Relaxed point defects in MoTiAg22Ta8Cu8Te40 (P-4)

Each is one defect in a periodic cell, named by the atoms that it adds and removes. Nearby atoms may have rearranged, and its site needn't be the most stable one. Unless it was free, the lattice is the bulk crystal's, which may come from another functional.

One Cu vacancy (Ag22Cu7MoTa8Te40Ti), relaxed in r2SCAN:
79
Lattice="0 0 12.196 14.3047 0 0 14.3047 14.3047 12.196" pbc="T T T"
Te 2.084 0.659 1.462
Cu 8.541 2.857 3.049
Te 9.196 0.832 4.496
Te 17.853 3.732 4.482
Te 7.883 4.896 4.487
Te 13.587 2.123 4.59
Ti 14.303 0.003 6.098
Ag 11.376 1.445 6.078
Ta 8.551 2.865 6.101
Ag 15.751 2.923 6.084
Ag 5.714 4.304 6.114
Ag 10.002 5.709 6.084
Ta 17.179 5.748 6.104
Te 2.12 0.725 7.589
Te 6.528 2.192 7.717
Te 10.584 3.538 7.705
Te 15.143 5.076 7.705
Te 19.202 6.404 7.727
Te 9.412 7.874 7.714
Ag 14.295 0.012 9.133
Cu 8.558 2.879 9.148
Cu 11.446 8.545 9.147
Cu 17.162 5.742 9.155
Te 9.258 0.842 10.569
Te 17.841 3.705 10.587
Te 7.892 4.902 10.603
Te 12.119 6.527 10.607
Te 16.473 7.766 10.597
Te 20.719 9.388 10.569
Te 10.777 10.594 10.565
Te 13.619 2.081 10.726
Te 14.99 12.237 10.705
Ag 11.413 1.448 12.199
Ta 8.569 2.86 12.192
Ag 15.755 2.89 12.22
Ag 5.711 4.297 12.214
Ag 10.002 5.719 12.211
Ta 17.164 5.741 12.199
Ag 14.299 7.149 12.206
Ta 11.439 8.573 12.195
Ag 18.575 8.64 12.182
Ag 22.889 10.062 12.181
Ag 12.864 11.406 12.191
Ta 20.041 11.447 12.154
Ag 17.214 12.818 12.167
Ag 21.481 14.264 12.179
Te 26.539 13.607 13.672
Te 6.538 2.159 13.777
Te 10.589 3.536 13.825
Te 15.146 5.063 13.831
Te 19.198 6.439 13.781
Te 9.393 7.922 13.781
Te 13.464 9.249 13.822
Te 18.095 10.804 13.822
Te 21.987 12.099 13.806
Cu 11.422 8.557 15.243
Cu 17.186 5.768 15.25
Ag 14.316 14.29 15.251
Te 12.119 6.53 16.682
Te 16.523 7.791 16.706
Te 20.692 9.482 16.673
Te 10.736 10.57 16.693
Te 19.42 13.356 16.655
Te 15.041 12.182 16.821
Ag 14.314 7.16 18.267
Ta 11.434 8.554 18.297
Ag 18.663 8.593 18.31
Ag 22.854 9.971 18.315
Ag 12.848 11.388 18.277
Ta 20.056 11.429 18.331
Ag 17.272 12.877 18.301
Ag 21.402 14.296 18.321
Te 26.475 13.59 19.781
Te 13.463 9.233 19.902
Te 18.01 10.755 19.935
Te 22.104 12.123 19.925
Cu 20.058 11.436 21.341
Te 19.363 13.497 22.736
Mo 14.305 14.3 24.387
